Relaxed structures from a DFT study of interstitial Cu at the Ga core of the 30° Shockley partial in GaAs (F-43m)

They can include metastable forms and reference structures, such as a clean host or a free molecule. Learned potentials proposed many of the starting structures, and made any amorphous part.

The defect in the dipole's cell (As288CuGa288, charge +3), relaxed in r2SCAN:
577
Lattice="21.4436 -19.6645 0.9696 20.3312 19.6645 -0.8532 0 0 16.0337" pbc="T T T"
As 12.497 9.396 -0.352
Ga 28.719 10.231 -0.285
As 17.195 6.132 -0.178
Ga 26.441 6.96 -0.199
As 19.487 9.397 -0.163
As 26.422 9.402 -0.207
Ga 14.83 10.203 -0.232
Ga 21.8 10.213 -0.157
As 14.857 12.669 -0.211
Ga 24.114 13.482 -0.153
As 21.908 2.854 -0.058
Ga 17.26 3.682 -0.11
Ga 24.2 3.683 -0.083
As 24.146 6.131 -0.143
Ga 19.511 6.945 -0.145
As 21.805 12.665 -0.126
Ga 17.189 13.481 -0.136
As 17.251 15.942 -0.053
As 24.138 15.934 -0.082
Ga 19.587 16.777 -0.027
As 12.973 -0.458 0.145
As 19.736 -0.413 0.081
Ga 15.218 0.413 0.061
Ga 22.035 0.405 0.071
Ga 19.875 -2.862 0.189
Ga 12.992 -2.916 0.287
Ga 26.871 -2.877 0.268
As 29.296 -6.954 0.417
Ga 10.733 -6.3 0.466
Ga 31.627 -6.127 0.518
As 10.761 -3.894 0.474
As 31.658 -3.631 0.45
As 8.395 -7.004 0.595
Ga 6.102 -2.899 0.716
Ga 34.025 -2.911 0.816
As 6.14 -0.427 0.855
Ga 3.902 0.443 0.96
As 34.3 -0.443 1.135
As 41.214 -0.423 1.096
Ga 38.931 0.421 1.152
As 4.223 2.883 1.198
Ga 6.587 3.681 1.266
Ga 32.178 0.595 1.393
Ga 34.546 3.778 1.423
As 6.64 6.138 1.371
As 34.538 6.206 1.506
As 32.221 2.995 1.588
Ga 8.985 6.914 1.564
Ga 11.33 10.224 1.63
As 11.43 2.804 1.685
As 13.691 6.125 1.728
Ga 29.892 7.021 1.699
As 29.895 9.45 1.703
As 9.583 -0.622 1.762
Ga 13.745 3.669 1.804
As 27.612 6.157 1.8
Ga 16.016 6.941 1.811
As 16.001 9.399 1.786
As 22.958 9.396 1.844
Ga 18.325 10.211 1.839
Ga 25.263 10.213 1.807
As 25.262 12.659 1.833
As 18.433 2.857 1.919
As 25.367 2.859 1.927
Ga 20.738 3.677 1.932
Ga 27.637 3.714 1.859
As 20.676 6.127 1.868
Ga 22.981 6.947 1.86
As 18.341 12.668 1.869
Ga 20.66 13.488 1.888
As 20.711 15.943 1.968
Ga 23.029 16.776 1.951
As 16.284 -0.415 2.12
As 23.229 -0.421 2.08
As 30.132 -0.434 2.092
Ga 11.768 0.392 2.078
Ga 18.579 0.41 2.081
Ga 25.521 0.411 2.065
As 18.744 -16.782 2.191
Ga 21.063 -15.95 2.165
As 21.116 -13.497 2.243
As 21.053 -3.683 2.202
Ga 16.416 -2.866 2.221
Ga 23.363 -2.873 2.212
Ga 16.524 -12.654 2.29
Ga 23.439 -12.682 2.259
As 16.511 -10.21 2.324
As 23.457 -10.226 2.291
Ga 18.825 -9.397 2.286
Ga 25.782 -9.421 2.34
As 25.774 -6.961 2.319
As 18.798 -6.948 2.274
Ga 14.163 -6.152 2.349
Ga 21.111 -6.136 2.264
As 14.123 -3.701 2.307
As 28.063 -3.691 2.315
Ga 28.1 -6.159 2.396
Ga 9.559 -3.009 2.405
Ga 30.393 -2.89 2.385
As 30.45 -10.272 2.495
Ga 11.882 -9.427 2.461
As 11.867 -6.991 2.491
As 32.795 -6.96 2.558
Ga 7.234 -6.196 2.612
As 7.253 -3.755 2.665
Ga 7.494 0.412 2.742
Ga 35.135 -6.179 2.755
As 35.188 -3.708 2.836
Ga 37.539 -2.894 2.923
As 2.831 -0.425 2.969
Ga 0.551 0.424 3.025
As 37.711 -0.423 3.121
Ga 35.45 0.479 3.189
As 7.8 2.823 3.259
As 35.608 2.92 3.426
Ga 33.394 6.993 3.541
Ga 10.174 3.578 3.612
As 10.166 6.063 3.601
Ga 31.019 3.771 3.663
As 31.08 6.2 3.66
Ga 12.495 6.917 3.708
As 12.497 9.393 3.661
Ga 28.73 10.24 3.72
As 17.189 6.124 3.831
Ga 26.445 6.965 3.812
As 19.488 9.395 3.845
As 26.429 9.41 3.8
Ga 14.827 10.208 3.779
As 14.848 12.676 3.803
As 14.93 2.851 3.852
As 21.912 2.855 3.946
As 28.786 2.883 3.867
Ga 17.252 3.671 3.903
Ga 24.203 3.686 3.925
As 24.15 6.134 3.863
Ga 19.507 6.941 3.864
Ga 21.803 10.214 3.852
As 21.816 12.67 3.88
Ga 17.18 13.485 3.872
Ga 24.129 13.492 3.854
As 24.182 15.948 3.924
As 17.233 15.947 3.956
Ga 19.565 16.776 3.981
As 19.769 -0.419 4.077
As 26.681 -0.431 4.096
Ga 15.062 0.408 4.094
Ga 22.057 0.406 4.065
Ga 28.945 0.45 4.066
As 22.191 -16.782 4.163
Ga 24.523 -15.953 4.179
Ga 17.608 -15.938 4.206
As 17.583 -3.69 4.222
As 24.541 -3.692 4.24
Ga 19.884 -2.869 4.195
As 12.738 -0.437 4.2
As 17.647 -13.488 4.284
As 24.588 -13.5 4.266
Ga 19.966 -12.671 4.254
Ga 26.922 -12.695 4.335
As 19.973 -10.219 4.288
Ga 15.357 -9.408 4.342
Ga 22.293 -9.408 4.291
As 15.332 -6.963 4.336
As 22.274 -6.953 4.277
Ga 24.594 -6.15 4.308
Ga 17.638 -6.14 4.28
Ga 12.946 -2.884 4.299
Ga 26.859 -2.886 4.285
As 13.053 -10.242 4.426
As 26.951 -10.233 4.359
As 29.293 -6.956 4.429
Ga 29.285 -9.433 4.473
Ga 10.674 -6.135 4.483
Ga 31.623 -6.125 4.53
As 10.642 -3.66 4.497
As 31.642 -3.631 4.453
As 8.385 -6.983 4.602
Ga 6.171 -2.901 4.717
Ga 34.004 -2.897 4.835
As 6.415 -0.439 4.812
Ga 4.091 0.416 4.931
As 41.129 -0.421 5.104
As 34.269 -0.425 5.166
Ga 38.844 0.428 5.166
As 4.254 2.871 5.196
Ga 6.604 3.671 5.259
As 6.65 6.132 5.368
Ga 34.54 3.793 5.479
As 34.539 6.218 5.535
Ga 32.203 0.661 5.649
Ga 8.991 6.915 5.565
Ga 11.33 10.231 5.639
As 11.39 2.782 5.717
As 32.22 3.045 5.664
As 13.68 6.107 5.742
Ga 29.902 6.993 5.69
As 29.898 9.43 5.696
Ga 13.727 3.644 5.822
As 27.611 6.155 5.807
Ga 16.009 6.931 5.819
As 15.998 9.392 5.792
Ga 18.323 10.208 5.844
Ga 25.262 10.207 5.815
As 25.257 12.653 5.846
As 18.439 2.856 5.925
As 25.358 2.856 5.936
Ga 20.743 3.675 5.939
Ga 27.628 3.715 5.876
As 20.678 6.125 5.875
Ga 22.983 6.944 5.867
As 22.957 9.392 5.852
As 18.342 12.666 5.87
Ga 20.662 13.488 5.889
Ga 23.034 16.783 5.942
As 20.717 15.945 5.961
As 16.308 -0.422 6.068
As 23.204 -0.425 6.091
As 30.129 -0.421 6.105
Ga 18.597 0.408 6.055
Ga 25.487 0.407 6.072
As 18.715 -16.78 6.199
Ga 21.043 -15.948 6.172
As 21.046 -3.687 6.215
Ga 16.417 -2.873 6.214
Ga 23.354 -2.876 6.222
As 21.105 -13.496 6.252
Ga 23.43 -12.678 6.268
Ga 16.521 -12.649 6.308
As 16.51 -10.207 6.341
As 23.453 -10.223 6.3
Ga 18.823 -9.397 6.298
As 25.773 -6.959 6.329
As 18.794 -6.948 6.288
Ga 14.167 -6.159 6.342
Ga 21.106 -6.139 6.276
As 14.125 -3.709 6.284
As 28.064 -3.686 6.327
Ga 11.632 0.382 6.274
Ga 11.88 -9.438 6.43
Ga 25.78 -9.42 6.351
As 11.869 -7.001 6.429
Ga 28.1 -6.154 6.408
Ga 30.397 -2.886 6.4
As 30.453 -10.272 6.502
As 32.792 -6.953 6.569
Ga 7.227 -6.206 6.63
Ga 9.527 -3.007 6.622
As 7.228 -3.77 6.711
Ga 35.128 -6.159 6.769
As 35.169 -3.687 6.859
Ga 37.526 -2.886 6.936
As 2.86 -0.415 6.901
Ga 7.355 0.433 6.941
Ga 0.571 0.425 6.969
As 37.674 -0.419 7.158
As 9.521 -0.616 7.252
Ga 35.396 0.466 7.275
As 7.764 2.85 7.286
As 35.606 2.913 7.462
Ga 10.153 3.596 7.635
As 10.158 6.075 7.612
Ga 33.378 7.023 7.562
Ga 31.032 3.797 7.71
As 31.066 6.224 7.681
Ga 12.491 6.922 7.717
As 12.497 9.397 7.668
Ga 28.724 10.224 7.717
As 17.196 6.131 7.838
Ga 26.443 6.957 7.821
As 26.424 9.4 7.807
Ga 14.829 10.208 7.783
As 14.856 12.675 7.802
As 14.952 2.849 7.859
As 28.791 2.898 7.871
Ga 17.262 3.68 7.907
Ga 24.2 3.679 7.937
As 24.147 6.128 7.872
Ga 19.512 6.944 7.871
As 19.488 9.396 7.852
Ga 21.801 10.212 7.859
As 21.805 12.665 7.888
Ga 17.189 13.485 7.875
Ga 24.114 13.482 7.861
As 24.138 15.934 7.932
Ga 28.904 0.461 8.049
As 21.908 2.852 7.959
As 17.251 15.944 7.95
Ga 19.585 16.78 7.981
As 19.736 -0.415 8.094
As 26.651 -0.426 8.087
Ga 15.219 0.411 8.078
Ga 22.036 0.402 8.082
As 22.195 -16.782 8.155
Ga 24.529 -15.956 8.173
Ga 17.597 -15.94 8.226
As 17.569 -3.682 8.233
As 24.536 -3.694 8.247
Ga 19.873 -2.865 8.206
As 12.974 -0.459 8.162
As 17.646 -13.49 8.298
As 24.591 -13.502 8.264
Ga 19.963 -12.673 8.266
Ga 26.927 -12.704 8.336
As 19.974 -10.221 8.297
Ga 22.292 -9.409 8.302
As 15.32 -6.951 8.349
As 22.274 -6.955 8.286
Ga 17.628 -6.133 8.291
Ga 24.592 -6.15 8.317
Ga 12.992 -2.918 8.303
Ga 26.849 -2.879 8.291
As 13.034 -10.203 8.439
As 26.953 -10.239 8.365
Ga 15.347 -9.398 8.354
As 29.293 -6.955 8.439
Ga 29.286 -9.433 8.48
Ga 10.733 -6.302 8.48
Ga 31.622 -6.108 8.539
As 10.761 -3.896 8.489
As 31.645 -3.616 8.469
As 8.397 -7.009 8.602
Ga 6.102 -2.898 8.73
Ga 34.002 -2.827 8.865
As 6.14 -0.426 8.866
Ga 3.903 0.444 8.968
As 41.209 -0.42 9.089
Ga 38.924 0.423 9.141
As 34.162 -0.368 9.248
As 4.224 2.884 9.211
Ga 6.588 3.682 9.281
As 6.64 6.139 9.388
Ga 34.501 3.781 9.502
As 34.537 6.211 9.537
Ga 8.986 6.917 9.581
Ga 11.33 10.233 9.647
As 11.431 2.804 9.702
As 32.195 3.021 9.679
As 13.692 6.124 9.745
Ga 29.891 7.034 9.691
As 29.891 9.461 9.708
As 9.582 -0.622 9.778
Ga 13.746 3.668 9.82
As 27.614 6.158 9.818
Ga 16.018 6.941 9.825
As 16.003 9.398 9.799
Ga 25.265 10.212 9.821
As 25.262 12.66 9.848
As 18.435 2.857 9.937
As 25.368 2.86 9.948
Ga 27.643 3.712 9.885
As 20.677 6.126 9.885
Ga 22.983 6.946 9.875
As 22.959 9.395 9.86
Ga 18.326 10.211 9.853
As 18.342 12.669 9.881
Ga 20.661 13.489 9.902
As 30.036 -0.421 10.046
Ga 20.741 3.676 9.95
As 20.711 15.944 9.977
Ga 23.029 16.776 9.964
As 16.287 -0.415 10.137
As 23.215 -0.422 10.099
Ga 11.768 0.392 10.095
Ga 18.584 0.41 10.098
Ga 25.501 0.411 10.08
As 18.739 -16.783 10.199
Ga 21.057 -15.95 10.175
As 21.049 -3.684 10.22
Ga 16.417 -2.865 10.238
Ga 23.358 -2.873 10.232
As 21.114 -13.498 10.258
Ga 23.437 -12.684 10.274
Ga 16.516 -12.649 10.316
As 16.511 -10.207 10.344
As 23.455 -10.228 10.308
Ga 18.823 -9.396 10.304
As 25.769 -6.963 10.337
As 18.797 -6.947 10.292
Ga 21.108 -6.136 10.282
As 14.123 -3.7 10.323
As 28.048 -3.693 10.332
Ga 32.162 0.67 10.287
Ga 25.78 -9.423 10.357
Ga 28.093 -6.156 10.415
Ga 14.163 -6.15 10.365
Ga 9.559 -3.009 10.42
Ga 30.361 -2.852 10.387
As 30.452 -10.269 10.512
Ga 11.88 -9.424 10.477
As 11.867 -6.987 10.508
As 32.798 -6.949 10.572
Ga 7.234 -6.197 10.622
As 7.252 -3.755 10.679
Ga 35.138 -6.165 10.766
As 35.199 -3.699 10.84
Ga 7.491 0.412 10.758
Ga 37.556 -2.894 10.934
As 2.835 -0.424 10.975
Ga 0.556 0.425 11.024
As 37.799 -0.437 11.13
Ga 35.534 0.386 11.203
As 7.799 2.823 11.275
As 35.64 2.87 11.438
Ga 10.174 3.577 11.628
As 10.167 6.063 11.617
Ga 33.39 7.014 11.559
Ga 31.037 3.886 11.656
As 31.055 6.29 11.684
Ga 12.495 6.917 11.723
As 12.498 9.393 11.675
Ga 28.727 10.249 11.729
As 17.19 6.125 11.848
Ga 26.446 6.969 11.824
As 26.429 9.414 11.817
Ga 14.829 10.205 11.791
As 14.854 12.67 11.81
As 14.931 2.852 11.869
As 28.824 2.894 11.879
Ga 17.253 3.672 11.919
Ga 24.205 3.686 11.942
As 24.151 6.135 11.88
Ga 19.508 6.942 11.881
As 19.488 9.397 11.861
Ga 21.803 10.216 11.868
As 21.815 12.671 11.896
Ga 17.185 13.479 11.888
Ga 24.129 13.493 11.87
As 24.179 15.949 11.94
Ga 28.914 0.439 12.04
As 21.914 2.857 11.967
As 17.244 15.937 11.967
Ga 19.573 16.773 11.996
As 19.771 -0.416 12.099
As 26.651 -0.42 12.121
Ga 15.064 0.409 12.11
Ga 22.059 0.408 12.09
As 22.193 -16.78 12.171
Ga 24.524 -15.952 12.192
Ga 17.607 -15.943 12.22
As 17.585 -3.686 12.24
Ga 19.885 -2.866 12.214
As 12.739 -0.435 12.217
As 17.655 -13.49 12.299
As 24.591 -13.498 12.281
Ga 19.97 -12.671 12.271
As 19.976 -10.218 12.304
Ga 22.294 -9.406 12.308
As 22.275 -6.952 12.295
Ga 17.641 -6.135 12.298
Ga 24.594 -6.147 12.326
As 24.541 -3.69 12.259
Ga 12.946 -2.882 12.316
Ga 26.855 -2.872 12.299
Ga 26.924 -12.691 12.351
As 13.058 -10.224 12.446
As 26.955 -10.228 12.375
Ga 15.361 -9.397 12.36
As 15.336 -6.954 12.354
As 29.302 -6.944 12.442
Ga 29.289 -9.423 12.489
Ga 10.674 -6.131 12.498
Ga 31.63 -6.092 12.537
As 10.641 -3.656 12.513
As 31.664 -3.592 12.451
As 8.384 -6.976 12.616
Ga 6.17 -2.903 12.733
Ga 34.048 -2.866 12.845
As 6.411 -0.44 12.829
Ga 32.328 0.689 12.787
Ga 4.085 0.416 12.947
As 41.175 -0.427 13.119
As 34.413 -0.435 13.228
Ga 38.906 0.425 13.171
As 4.251 2.872 13.212
Ga 6.602 3.671 13.276
As 6.65 6.132 13.384
Ga 34.606 3.795 13.477
As 34.559 6.223 13.538
As 32.275 3.104 13.599
Ga 8.991 6.916 13.581
As 11.389 2.781 13.734
Ga 29.877 7.048 13.693
As 29.889 9.472 13.722
Ga 11.331 10.233 13.651
Ga 13.726 3.644 13.838
As 13.68 6.107 13.758
As 27.608 6.16 13.824
Ga 16.009 6.932 13.835
As 15.998 9.392 13.808
Ga 25.262 10.21 13.831
As 18.438 2.858 13.943
Ga 27.641 3.714 13.86
As 20.678 6.127 13.893
Ga 22.984 6.946 13.883
As 22.957 9.394 13.869
Ga 18.323 10.207 13.862
As 18.342 12.665 13.891
As 25.256 12.655 13.864
Ga 20.663 13.488 13.908
As 30.251 -0.383 14.044
As 25.367 2.865 13.956
Ga 20.742 3.677 13.956
As 20.716 15.944 13.983
Ga 23.035 16.783 13.962
As 16.309 -0.42 14.086
As 23.208 -0.42 14.121
Ga 18.598 0.411 14.074
Ga 25.49 0.418 14.095
As 18.738 -16.78 14.206
Ga 21.056 -15.946 14.186
As 21.05 -3.682 14.234
Ga 16.418 -2.869 14.232
Ga 23.359 -2.871 14.241
As 21.115 -13.493 14.267
Ga 23.437 -12.672 14.284
Ga 16.535 -12.638 14.317
As 23.46 -10.217 14.316
Ga 18.83 -9.391 14.314
As 18.799 -6.942 14.306
As 25.784 -6.948 14.344
Ga 21.111 -6.134 14.293
As 14.126 -3.704 14.302
As 28.092 -3.659 14.335
Ga 11.631 0.382 14.29
As 16.519 -10.197 14.356
Ga 11.881 -9.424 14.445
Ga 25.787 -9.41 14.367
As 11.87 -6.99 14.447
Ga 14.169 -6.152 14.359
Ga 28.112 -6.134 14.418
Ga 30.439 -2.859 14.416
As 30.454 -10.27 14.516
As 32.796 -6.95 14.575
Ga 7.227 -6.208 14.649
Ga 9.526 -3.007 14.639
As 7.227 -3.771 14.729
Ga 35.14 -6.179 14.779
As 35.2 -3.715 14.853
As 2.865 -0.416 14.926
Ga 37.553 -2.895 14.952
Ga 0.577 0.425 15
Ga 7.351 0.431 14.959
Cu 31.368 1.448 15.095
As 37.78 -0.434 15.172
Ga 35.528 0.443 15.224
As 9.519 -0.615 15.27
As 7.761 2.849 15.303
As 35.657 2.892 15.454
As 10.157 6.074 15.628
Ga 33.408 7.039 15.558
Ga 10.151 3.595 15.651
Ga 31.031 3.917 15.667
As 31.07 6.308 15.686
Ga 12.491 6.921 15.732
As 14.951 2.85 15.875
As 28.807 2.907 15.877
As 26.687 -0.42 16.105
Ga 28.964 0.434 16.057
As 22.198 -16.781 16.176
Ga 24.531 -15.956 16.192
Ga 17.634 -15.937 16.235
As 17.571 -3.679 16.25
As 17.659 -13.487 16.307
As 24.593 -13.501 16.282
Ga 19.974 -12.669 16.281
As 19.981 -10.217 16.313
Ga 22.298 -9.404 16.318
As 22.281 -6.95 16.303
Ga 17.631 -6.129 16.307
Ga 24.601 -6.144 16.332
As 24.551 -3.685 16.263
Ga 26.928 -12.703 16.353
As 26.955 -10.238 16.381
Ga 15.355 -9.389 16.367
As 15.323 -6.945 16.365
As 13.04 -10.19 16.451
Ga 29.287 -9.433 16.495
